Relaxed structures from a DFT study of Te on Si's site at the Frank partial of interstitial type in Si (Fd-3m)

They can include metastable forms and reference structures, such as a clean host or a free molecule. Learned potentials proposed many of the starting structures, and made any amorphous part.

The defect in the dipole's cell (Si623Te, charge +2), relaxed in r2SCAN:
624
Lattice="20.0514 -20.3168 -0.0005 20.2121 20.3168 -0.0013 0 0 15.3992" pbc="T T T"
Si 25.362 -12.389 0.02
Si 18.648 -9.755 0.018
Si 14.115 -9.163 0.005
Si 20.897 -9.009 0.039
Si 14.131 -6.77 0.043
Si 25.553 6.79 0.041
Si 18.797 9.019 0.038
Si 25.576 9.183 0.002
Si 21.044 9.77 0.017
Si 14.341 12.392 0.02
Si 25.374 -10.044 0.057
Si 27.66 -9.517 0.1
Si 27.655 -7.132 0.117
Si 20.916 -6.659 0.077
Si 29.921 -6.554 0.124
Si 23.194 -5.973 0.098
Si 16.365 -5.898 0.067
Si 23.227 -3.599 0.136
Si 16.376 -3.518 0.117
Si 11.798 -2.812 0.12
Si 18.654 -2.738 0.126
Si 21.025 2.751 0.126
Si 27.864 2.832 0.113
Si 23.301 3.535 0.116
Si 16.447 3.604 0.138
Si 23.32 5.914 0.065
Si 16.492 5.979 0.098
Si 9.776 6.562 0.13
Si 18.769 6.669 0.077
Si 12.04 7.142 0.117
Si 12.038 9.524 0.1
Si 14.322 10.05 0.057
Si 29.929 -4.146 0.174
Si 25.512 -2.891 0.166
Si 18.701 -0.367 0.189
Si 20.974 0.38 0.188
Si 14.161 2.895 0.166
Si 9.758 4.165 0.176
Si 25.465 -0.471 0.27
Si 14.172 0.473 0.278
Si 11.912 -0.295 0.424
Si 27.712 0.313 0.415
Si 8.305 -1.339 1.473
Si 6.018 -1.136 1.599
Si 33.82 1.141 1.621
Si 33.79 -1.117 1.727
Si 5.959 1.125 1.657
Si 3.851 1.958 1.74
Si 37.826 1.986 1.735
Si 22.097 18.348 1.732
Si 19.759 -19.146 1.75
Si 17.569 -15.99 1.84
Si 6.388 -4.768 1.841
Si 8.505 -3.635 1.84
Si 35.895 -1.963 1.759
Si 31.595 1.506 1.802
Si 33.337 4.823 1.849
Si 22.136 16.007 1.835
Si 19.951 19.159 1.752
Si 24.121 -16.059 1.87
Si 19.764 -15.199 1.856
Si 13.091 -13.174 1.875
Si 26.443 -13.25 1.944
Si 19.758 -12.868 1.899
Si 15.277 -12.216 1.891
Si 21.993 -12.141 1.92
Si 15.276 -9.862 1.927
Si 10.807 -9.573 1.893
Si 17.504 -9.012 1.947
Si 10.855 -7.194 1.888
Si 33.344 -4.753 1.913
Si 35.638 -4.26 1.871
Si 31.192 3.769 1.879
Si 6.365 4.741 1.898
Si 28.833 7.212 1.891
Si 22.192 9.032 1.945
Si 28.886 9.593 1.89
Si 24.419 9.889 1.924
Si 17.709 12.151 1.919
Si 24.432 12.246 1.886
Si 19.942 12.881 1.896
Si 13.257 13.241 1.949
Si 26.614 13.223 1.866
Si 19.943 15.212 1.854
Si 28.739 -10.439 2.029
Si 22.01 -9.806 1.96
Si 24.286 -9.18 1.984
Si 31.001 -7.491 2.038
Si 24.304 -6.816 2.019
Si 17.516 -6.652 1.988
Si 26.586 -6.199 2.044
Si 12.975 -6.03 1.971
Si 19.778 -5.88 2.006
Si 12.964 -3.594 2.035
Si 19.805 -3.517 2.047
Si 15.224 -2.736 2.049
Si 24.453 2.752 2.048
Si 19.875 3.531 2.047
Si 26.711 3.614 2.037
Si 19.91 5.893 2.005
Si 26.711 6.052 1.968
Si 13.106 6.208 2.046
Si 22.171 6.67 1.987
Si 15.386 6.825 2.02
Si 8.695 7.498 2.04
Si 15.41 9.187 1.985
Si 17.684 9.816 1.96
Si 10.954 10.444 2.027
Si 26.616 -3.79 2.079
Si 28.896 -3.143 2.135
Si 22.091 -2.787 2.066
Si 22.109 -0.412 2.122
Si 17.564 0.422 2.122
Si 17.589 2.798 2.066
Si 10.791 3.157 2.135
Si 13.068 3.801 2.081
Si 15.299 -0.34 2.175
Si 24.371 0.358 2.181
Si 28.799 -0.7 2.408
Si 10.878 0.72 2.423
Si 8.829 -0.069 3.335
Si 30.839 0.053 3.405
Si 5.041 -1.928 3.545
Si 32.531 -1.599 3.604
Si 2.887 -1.158 3.649
Si 7.158 1.596 3.577
Si 34.713 1.955 3.597
Si 20.767 -18.34 3.682
Si 36.875 -1.146 3.685
Si 2.852 1.155 3.664
Si 36.857 1.167 3.665
Si 18.956 18.347 3.687
Si 20.836 -15.998 3.777
Si 23.053 -15.26 3.798
Si 16.48 -15.22 3.772
Si 16.437 -12.898 3.813
Si 23.08 -12.947 3.842
Si 18.65 -12.094 3.828
Si 11.954 -10.224 3.821
Si 9.706 -6.541 3.803
Si 5.185 -4.217 3.756
Si 9.727 -4.15 3.788
Si 32.249 -3.888 3.823
Si 7.446 3.882 3.819
Si 29.94 4.199 3.824
Si 34.521 4.243 3.766
Si 29.978 6.585 3.816
Si 32.122 7.73 3.804
Si 27.738 10.248 3.817
Si 21.053 12.11 3.825
Si 27.785 12.613 3.795
Si 23.264 12.919 3.807
Si 16.62 12.951 3.843
Si 23.23 15.24 3.766
Si 16.654 15.264 3.802
Si 18.869 16.007 3.776
Si 25.36 -12.391 3.869
Si 25.372 -10.047 3.907
Si 18.65 -9.754 3.869
Si 27.656 -9.52 3.95
Si 14.116 -9.16 3.856
Si 20.898 -9.007 3.889
Si 14.131 -6.769 3.893
Si 20.919 -6.657 3.927
Si 23.198 -5.97 3.947
Si 16.366 -5.897 3.917
Si 23.321 5.914 3.915
Si 16.491 5.979 3.948
Si 18.769 6.669 3.927
Si 25.554 6.79 3.891
Si 18.797 9.019 3.888
Si 25.577 9.182 3.851
Si 12.037 9.525 3.949
Si 21.044 9.77 3.867
Si 14.322 10.049 3.909
Si 14.342 12.391 3.875
Si 27.651 -7.137 3.965
Si 29.915 -6.559 3.976
Si 29.934 -4.16 4.021
Si 23.236 -3.594 3.985
Si 16.377 -3.518 3.967
Si 25.522 -2.885 4.013
Si 11.797 -2.812 3.969
Si 18.654 -2.738 3.976
Si 18.701 -0.366 4.039
Si 20.974 0.38 4.039
Si 21.026 2.751 3.976
Si 27.883 2.836 3.969
Si 14.161 2.895 4.015
Si 23.302 3.535 3.967
Si 16.446 3.604 3.988
Si 9.758 4.165 4.026
Si 9.776 6.562 3.98
Si 12.039 7.143 3.967
Si 25.51 -0.464 4.124
Si 14.171 0.473 4.127
Si 11.912 -0.295 4.274
Si 27.77 0.316 4.271
Si 8.305 -1.339 5.322
Si 6.018 -1.136 5.448
Si 31.394 1.362 5.361
Si 33.747 -1.117 5.52
Si 5.958 1.125 5.506
Si 33.681 1.143 5.461
Si 19.769 -19.148 5.608
Si 35.856 -1.953 5.596
Si 3.849 1.957 5.59
Si 37.839 1.986 5.603
Si 22.102 18.347 5.586
Si 19.958 19.158 5.608
Si 24.121 -16.06 5.72
Si 17.57 -15.99 5.692
Si 19.764 -15.199 5.707
Si 13.083 -13.2 5.722
Si 19.758 -12.868 5.75
Si 15.267 -12.226 5.741
Si 10.807 -9.57 5.745
Si 10.854 -7.191 5.739
Si 6.389 -4.769 5.69
Si 35.631 -4.252 5.72
Si 8.505 -3.635 5.69
Si 31.19 3.662 5.701
Si 6.364 4.741 5.747
Si 33.31 4.79 5.697
Si 28.883 9.602 5.745
Si 24.432 12.246 5.736
Si 19.943 12.88 5.747
Si 26.614 13.222 5.715
Si 19.944 15.211 5.705
Si 22.137 16.006 5.686
Si 26.443 -13.25 5.793
Si 21.992 -12.141 5.77
Si 15.273 -9.869 5.777
Si 22.01 -9.807 5.81
Si 24.285 -9.181 5.834
Si 17.501 -9.016 5.797
Si 17.515 -6.655 5.837
Si 12.975 -6.029 5.822
Si 33.336 -4.739 5.751
Si 26.711 6.054 5.82
Si 22.171 6.671 5.836
Si 28.828 7.225 5.75
Si 22.192 9.032 5.795
Si 15.41 9.186 5.835
Si 17.685 9.815 5.81
Si 24.42 9.889 5.773
Si 17.71 12.15 5.77
Si 13.252 13.252 5.795
Si 28.739 -10.44 5.878
Si 31 -7.494 5.885
Si 24.303 -6.818 5.868
Si 26.584 -6.202 5.893
Si 19.777 -5.881 5.855
Si 26.617 -3.795 5.926
Si 12.964 -3.593 5.885
Si 19.806 -3.518 5.896
Si 22.093 -2.787 5.913
Si 15.223 -2.735 5.898
Si 17.588 2.798 5.915
Si 24.458 2.752 5.897
Si 19.875 3.531 5.896
Si 26.715 3.618 5.884
Si 13.068 3.801 5.931
Si 19.91 5.894 5.855
Si 13.106 6.208 5.895
Si 15.386 6.824 5.87
Si 8.694 7.497 5.89
Si 10.953 10.443 5.877
Si 28.896 -3.151 5.977
Si 22.116 -0.411 5.968
Si 15.298 -0.34 6.025
Si 17.563 0.423 5.971
Si 24.38 0.356 6.019
Si 10.79 3.157 5.985
Si 28.813 -0.712 6.267
Si 10.877 0.719 6.273
Si 8.829 -0.069 7.185
Si 30.858 0.069 7.204
Si 5.047 -1.929 7.396
Si 32.536 -1.592 7.431
Si 7.157 1.596 7.426
Si 34.662 1.941 7.404
Si 20.773 -18.34 7.537
Si 2.894 -1.159 7.5
Si 36.853 -1.145 7.518
Si 2.857 1.154 7.517
Si 36.816 1.168 7.503
Si 18.939 18.35 7.532
Si 20.838 -15.998 7.627
Si 23.053 -15.26 7.648
Si 16.47 -15.224 7.621
Si 5.187 -4.219 7.607
Si 9.727 -4.149 7.638
Si 29.958 4.173 7.644
Si 34.514 4.231 7.61
Si 32.121 7.723 7.649
Si 27.784 12.617 7.647
Si 23.231 15.239 7.616
Si 16.651 15.267 7.646
Si 18.866 16.009 7.624
Si 16.433 -12.903 7.661
Si 23.08 -12.947 7.692
Si 25.359 -12.392 7.719
Si 18.646 -12.096 7.678
Si 11.954 -10.229 7.669
Si 18.648 -9.756 7.718
Si 14.115 -9.162 7.705
Si 20.896 -9.009 7.738
Si 14.131 -6.77 7.743
Si 9.706 -6.539 7.654
Si 32.247 -3.879 7.668
Si 7.446 3.882 7.669
Si 29.986 6.564 7.657
Si 25.552 6.793 7.74
Si 18.798 9.019 7.738
Si 25.576 9.184 7.702
Si 21.045 9.769 7.717
Si 27.735 10.254 7.67
Si 21.054 12.109 7.675
Si 14.34 12.394 7.718
Si 23.266 12.918 7.658
Si 16.618 12.954 7.69
Si 25.371 -10.048 7.756
Si 27.656 -9.522 7.799
Si 27.65 -7.14 7.813
Si 20.917 -6.658 7.776
Si 29.915 -6.562 7.824
Si 23.196 -5.971 7.795
Si 16.366 -5.898 7.766
Si 23.234 -3.596 7.833
Si 16.376 -3.518 7.816
Si 11.797 -2.811 7.82
Si 18.654 -2.738 7.824
Si 21.026 2.751 7.824
Si 27.888 2.834 7.813
Si 23.301 3.536 7.812
Si 16.446 3.604 7.837
Si 23.32 5.915 7.764
Si 16.492 5.979 7.798
Si 9.776 6.562 7.83
Si 18.769 6.669 7.777
Si 12.04 7.142 7.816
Si 12.037 9.523 7.798
Si 14.322 10.051 7.756
Si 29.934 -4.165 7.861
Si 25.52 -2.886 7.857
Si 18.701 -0.366 7.887
Si 20.973 0.38 7.883
Si 14.161 2.895 7.865
Si 9.758 4.165 7.875
Si 25.507 -0.465 7.967
Si 14.171 0.474 7.977
Si 11.912 -0.294 8.124
Si 27.762 0.316 8.1
Si 8.307 -1.339 9.173
Si 31.392 1.358 9.176
Si 6.019 -1.136 9.3
Si 33.678 1.143 9.301
Si 35.854 -1.952 9.442
Si 33.746 -1.118 9.352
Si 5.961 1.125 9.357
Si 3.853 1.957 9.441
Si 37.822 1.983 9.435
Si 22.099 18.347 9.432
Si 19.954 19.159 9.448
Si 19.756 -19.147 9.453
Si 17.567 -15.992 9.538
Si 6.389 -4.768 9.542
Si 8.505 -3.635 9.54
Si 31.188 3.655 9.542
Si 33.308 4.786 9.541
Si 22.136 16.006 9.535
Si 24.122 -16.059 9.57
Si 19.761 -15.2 9.556
Si 26.443 -13.251 9.643
Si 13.082 -13.204 9.569
Si 19.756 -12.87 9.598
Si 15.265 -12.228 9.589
Si 21.99 -12.143 9.619
Si 15.272 -9.871 9.626
Si 10.807 -9.572 9.592
Si 17.5 -9.017 9.646
Si 10.854 -7.193 9.588
Si 33.337 -4.742 9.59
Si 35.631 -4.252 9.567
Si 6.365 4.741 9.597
Si 28.833 7.216 9.588
Si 22.192 9.032 9.645
Si 28.885 9.595 9.592
Si 24.419 9.89 9.624
Si 17.709 12.151 9.617
Si 24.432 12.246 9.587
Si 19.943 12.881 9.596
Si 13.253 13.25 9.641
Si 26.614 13.223 9.568
Si 19.943 15.212 9.552
Si 28.739 -10.441 9.727
Si 22.008 -9.808 9.66
Si 24.283 -9.184 9.683
Si 31.001 -7.499 9.73
Si 24.3 -6.821 9.716
Si 17.514 -6.656 9.687
Si 26.58 -6.207 9.74
Si 12.975 -6.03 9.671
Si 19.776 -5.882 9.704
Si 12.964 -3.594 9.734
Si 19.803 -3.519 9.745
Si 15.224 -2.736 9.748
Si 24.453 2.753 9.743
Si 19.875 3.531 9.745
Si 26.71 3.62 9.72
Si 19.91 5.894 9.705
Si 26.71 6.056 9.667
Si 13.106 6.208 9.745
Si 22.171 6.671 9.686
Si 15.386 6.825 9.719
Si 8.694 7.497 9.74
Si 15.41 9.187 9.682
Si 17.684 9.816 9.659
Si 10.954 10.439 9.726
Si 26.61 -3.801 9.77
Si 28.888 -3.162 9.814
Si 22.09 -2.788 9.759
Si 22.105 -0.412 9.815
Si 17.563 0.422 9.82
Si 17.588 2.798 9.765
Si 10.791 3.158 9.835
Si 13.068 3.801 9.781
Si 15.299 -0.34 9.874
Si 24.365 0.357 9.854
Si 28.788 -0.721 10.086
Si 10.879 0.72 10.123
Si 8.831 -0.069 11.036
Si 30.844 0.033 11
Si 5.042 -1.927 11.246
Si 34.668 1.945 11.236
Si 32.531 -1.611 11.258
Si 2.888 -1.159 11.349
Si 7.16 1.597 11.277
Si 20.77 -18.34 11.379
Si 36.867 -1.143 11.356
Si 2.854 1.154 11.364
Si 36.823 1.169 11.351
Si 18.95 18.35 11.378
Si 20.837 -15.999 11.475
Si 23.053 -15.26 11.497
Si 16.473 -15.224 11.469
Si 16.433 -12.903 11.51
Si 23.08 -12.947 11.541
Si 18.646 -12.097 11.527
Si 11.954 -10.228 11.518
Si 9.706 -6.541 11.504
Si 5.185 -4.217 11.457
Si 9.728 -4.151 11.488
Si 32.249 -3.895 11.514
Si 7.447 3.882 11.519
Si 29.954 4.174 11.482
Si 34.516 4.234 11.454
Si 29.985 6.567 11.503
Si 32.122 7.724 11.495
Si 27.738 10.247 11.519
Si 21.053 12.11 11.525
Si 27.785 12.612 11.497
Si 23.264 12.919 11.508
Si 16.62 12.953 11.539
Si 23.23 15.24 11.465
Si 16.653 15.266 11.492
Si 18.868 16.008 11.473
Si 25.359 -12.392 11.569
Si 25.371 -10.049 11.605
Si 18.647 -9.757 11.568
Si 27.655 -9.523 11.649
Si 14.115 -9.162 11.554
Si 20.896 -9.01 11.587
Si 14.131 -6.771 11.592
Si 20.915 -6.66 11.626
Si 23.194 -5.974 11.644
Si 16.365 -5.898 11.616
Si 23.32 5.915 11.614
Si 16.491 5.979 11.648
Si 18.769 6.669 11.627
Si 25.553 6.791 11.589
Si 18.797 9.019 11.587
Si 25.577 9.183 11.552
Si 12.038 9.524 11.649
Si 21.044 9.77 11.567
Si 14.323 10.049 11.605
Si 14.342 12.391 11.563
Si 27.648 -7.141 11.661
Si 29.915 -6.572 11.67
Si 29.934 -4.176 11.692
Si 23.226 -3.599 11.682
Si 16.376 -3.518 11.666
Si 25.511 -2.893 11.7
Si 11.798 -2.812 11.669
Si 18.653 -2.738 11.674
Si 18.699 -0.367 11.737
Si 20.971 0.38 11.733
Si 21.024 2.751 11.674
Si 27.872 2.849 11.658
Si 14.161 2.895 11.715
Si 23.3 3.535 11.661
Si 16.447 3.604 11.687
Si 9.758 4.165 11.725
Si 9.776 6.562 11.68
Si 12.04 7.142 11.667
Si 25.469 -0.475 11.808
Si 14.172 0.474 11.827
Si 27.715 0.331 11.889
Si 11.913 -0.295 11.974
Si 31.434 1.412 12.883
Si 8.306 -1.339 13.022
Si 6.018 -1.136 13.148
Si 33.778 -1.115 13.147
Si 33.705 1.144 13.146
Si 5.959 1.125 13.206
Si 19.763 -19.147 13.3
Si 35.883 -1.956 13.283
Si 3.85 1.958 13.289
Si 37.832 1.985 13.28
Si 22.097 18.348 13.284
Si 19.951 19.159 13.301
Si 24.122 -16.059 13.419
Si 17.569 -15.99 13.387
Si 19.764 -15.199 13.405
Si 13.081 -13.196 13.418
Si 19.758 -12.868 13.448
Si 15.268 -12.227 13.438
Si 10.807 -9.573 13.442
Si 10.855 -7.194 13.438
Si 6.388 -4.768 13.391
Si 33.344 -4.754 13.433
Si 35.636 -4.255 13.415
Si 8.505 -3.635 13.39
Si 31.184 3.682 13.395
Si 6.365 4.741 13.447
Si 33.316 4.794 13.387
Si 28.836 7.209 13.441
Si 28.887 9.591 13.444
Si 24.431 12.246 13.436
Si 19.942 12.882 13.446
Si 26.614 13.223 13.416
Si 19.943 15.213 13.403
Si 22.136 16.007 13.385
Si 26.443 -13.25 13.493
Si 21.993 -12.141 13.469
Si 15.272 -9.87 13.476
Si 22.009 -9.806 13.51
Si 24.287 -9.182 13.533
Si 17.501 -9.016 13.496
Si 17.514 -6.655 13.537
Si 12.975 -6.03 13.52
Si 26.71 6.055 13.518
Si 22.171 6.671 13.536
Si 22.192 9.032 13.495
Si 15.41 9.187 13.533
Si 17.684 9.816 13.509
Si 24.419 9.889 13.474
Si 17.709 12.15 13.467
Si 13.256 13.239 13.49
Si 28.739 -10.439 13.578
Si 31.002 -7.494 13.583
Si 24.299 -6.817 13.567
Si 26.584 -6.21 13.591
Si 19.776 -5.882 13.555
Si 26.592 -3.797 13.623
Si 12.964 -3.594 13.584
Si 19.803 -3.519 13.596
Si 22.089 -2.788 13.612
Si 15.224 -2.736 13.598
Si 17.588 2.798 13.615
Si 24.449 2.753 13.594
Si 19.875 3.531 13.596
Si 26.706 3.618 13.576
Si 13.068 3.801 13.631
Si 19.91 5.894 13.555
Si 13.106 6.208 13.595
Si 15.386 6.825 13.569
Si 8.695 7.497 13.59
Si 10.954 10.442 13.578
Si 28.893 -3.196 13.652
Si 22.103 -0.411 13.665
Si 15.299 -0.34 13.725
Si 17.564 0.423 13.671
Si 24.363 0.357 13.712
Si 10.791 3.157 13.685
Si 28.567 -0.779 13.886
Si 10.878 0.72 13.973
Si 8.829 -0.069 14.885
Te 30.859 0.069 14.992
Si 5.043 -1.928 15.095
Si 32.784 -1.708 15.137
Si 7.158 1.597 15.126
Si 34.68 1.968 15.082
Si 20.771 -18.34 15.23
Si 2.889 -1.158 15.198
Si 36.853 -1.141 15.218
Si 2.855 1.155 15.214
Si 36.828 1.173 15.192
Si 18.94 18.353 15.23
Si 20.838 -15.997 15.325
Si 23.054 -15.259 15.347
Si 16.479 -15.219 15.319
Si 5.185 -4.217 15.306
Si 9.727 -4.15 15.337
Si 29.948 4.147 15.347
Si 34.516 4.252 15.306
Si 32.123 7.721 15.348
Si 27.784 12.614 15.345
Si 23.23 15.24 15.315
Si 16.654 15.266 15.345
Si 18.868 16.01 15.324
Si 16.435 -12.898 15.36
Si 23.082 -12.945 15.391
Si 18.649 -12.095 15.376
Si 11.953 -10.229 15.368
Si 9.706 -6.541 15.353
Si 32.255 -3.939 15.372
Si 7.446 3.882 15.369
Si 29.986 6.553 15.357
Si 27.737 10.25 15.367
Si 21.053 12.11 15.375
Si 23.264 12.919 15.357
Si 16.619 12.952 15.39
